Relaxed point defects in TiSnO4 (Cmmm)

Each is one defect in a periodic cell, named by the atoms that it adds and removes. Nearby atoms may have rearranged, and its site needn't be the most stable one. Unless it was free, the lattice is the bulk crystal's, which may come from another functional.

Ga in place of one Ti atom (GaO52Sn13Ti12, charge -1), loosely relaxed in r2SCAN:
78
Lattice="-6.6187 6.6434 3.0713 3.3094 3.3217 9.214 3.3094 9.9651 0" pbc="T T T"
Ga 0.001 0.002 0.001
Sn 0.002 3.3 1.537
O -0.001 5.385 1.531
O -0.003 7.878 1.536
Sn 0.028 9.959 1.526
O 0.004 12.042 1.54
O -0.002 1.256 1.576
Ti 3.31 9.96 3.029
O -1.352 3.337 3.075
O 1.346 3.333 3.075
O -4.669 6.643 3.071
O -1.969 6.639 3.068
Ti -0.009 6.635 3.065
O 1.956 6.633 3.074
O -5.27 9.965 3.07
Ti -3.305 9.973 3.083
O -1.341 9.967 3.058
O 1.338 9.961 3.083
O -1.963 13.291 3.07
Ti -0.003 13.292 3.071
Sn -0.007 3.315 4.608
O -0.005 5.394 4.607
Sn 3.31 6.644 4.605
Sn -3.334 6.651 4.597
O -0.009 7.885 4.602
O -3.304 8.729 4.604
O 3.31 8.715 4.611
Sn -0.006 9.964 4.605
O -3.306 11.221 4.602
O 3.304 11.209 4.617
O 0.004 12.043 4.605
Sn -3.312 13.304 4.609
O 0.001 14.531 4.613
O -3.309 15.35 4.646
O 1.342 3.322 6.129
O -1.965 6.643 6.127
Ti -0.002 6.641 6.138
O 1.959 6.654 6.137
O -1.343 9.971 6.142
O 1.344 9.957 6.14
Ti 3.314 9.96 6.122
O -1.957 13.275 6.144
Ti 0.004 13.289 6.146
Ti -3.313 9.976 6.169
O 1.968 13.286 6.155
O -1.338 16.608 6.154
O 3.311 4.578 7.637
O 0.001 5.398 7.67
Sn 3.313 6.625 7.673
O -0.002 7.886 7.677
O -3.303 8.72 7.667
O 3.307 8.708 7.68
Sn 0.007 9.965 7.677
O -3.309 11.216 7.668
O 3.305 11.199 7.675
O 0.011 12.043 7.681
Sn 3.336 13.279 7.687
O 0.007 14.534 7.676
Sn 0.009 16.613 7.674
Ti 0.005 6.636 9.213
O 1.964 6.637 9.212
O -1.337 9.968 9.199
O 1.342 9.961 9.224
Ti 3.306 9.951 9.206
O 5.271 9.964 9.212
O -1.956 13.295 9.207
Ti 0.01 13.293 9.22
O 1.971 13.289 9.215
O 4.67 13.283 9.213
O -1.345 16.596 9.207
O 1.353 16.593 9.208
Ti -3.309 9.962 9.258
O -0.002 7.886 10.743
O 0.004 12.05 10.746
Sn 0 16.624 10.745
O 0.003 18.672 10.705
Sn -0.026 9.969 10.757
O 0.002 14.542 10.75

Ga in place of one Ti atom (GaO52Sn13Ti12, charge +1), loosely relaxed in r2SCAN:
78
Lattice="-6.6187 6.6434 3.0713 3.3094 3.3217 9.214 3.3094 9.9651 0" pbc="T T T"
Sn 0.008 3.485 1.516
O 0.033 5.477 1.55
Sn 0.076 10.006 1.521
O 3.32 10.74 1.547
O -0.015 7.941 1.556
O 3.292 9.151 1.551
O -0.024 12.056 1.559
O 1.314 3.205 3.023
O -1.327 3.256 3.032
O -4.675 6.623 3.014
O 1.976 6.749 3.048
Ti -3.267 9.9 3.012
O -1.334 9.968 3.049
O -1.973 6.647 3.073
O -5.287 9.862 3.09
O 1.349 9.99 3.127
Ti -0.007 13.299 3.075
O -1.987 13.362 3.104
Ti -0.049 6.72 3.159
Ti 3.313 9.976 3.376
Sn -0.004 3.34 4.591
O 0.025 5.412 4.573
Sn -3.384 6.621 4.595
Sn 3.299 6.618 4.607
O -0.014 7.912 4.626
O -3.287 8.679 4.586
Sn -0.009 9.989 4.615
O -3.342 11.135 4.588
O -0.026 12.059 4.608
Sn -3.32 13.128 4.618
O 0.029 14.53 4.587
O 3.301 8.692 4.705
O 3.303 11.234 4.714
O 1.332 3.34 6.108
O -1.967 6.627 6.118
O 1.952 6.661 6.142
Ti -3.296 9.874 6.108
O -1.349 9.962 6.139
Ti 0.015 13.291 6.142
O 1.959 13.31 6.133
O -1.985 13.367 6.113
Ti -0.015 6.642 6.186
O 1.352 9.958 6.158
O -1.347 16.59 6.201
Ti 3.322 9.918 6.317
O 3.313 4.584 7.531
O -3.301 8.696 7.637
O -3.346 11.199 7.589
O -0.006 5.413 7.669
Sn 3.32 6.611 7.669
O 0.011 7.886 7.699
Sn 0.01 9.973 7.676
O 3.305 11.219 7.705
O -0.002 12.055 7.654
Sn 3.314 13.305 7.665
O 0.012 14.527 7.674
Sn 0.024 16.594 7.689
O 3.332 8.702 7.76
Ti -3.317 9.976 9.137
Ti -0.012 6.646 9.227
O 1.985 6.555 9.239
O -1.337 9.97 9.175
O 1.357 9.98 9.224
O -1.953 13.29 9.196
Ti 0.018 13.309 9.193
O 1.972 13.305 9.219
O 4.671 13.303 9.153
O -1.352 16.567 9.221
O 1.359 16.569 9.222
Ti 3.292 10.064 9.306
O 5.293 10.072 9.254
O 0 18.647 10.591
O 0.029 7.882 10.739
Sn -0.02 9.959 10.737
O 0.01 12.038 10.722
O -0.025 14.535 10.778
Sn -0.007 16.619 10.753
Ga -3.312 9.944 12.004
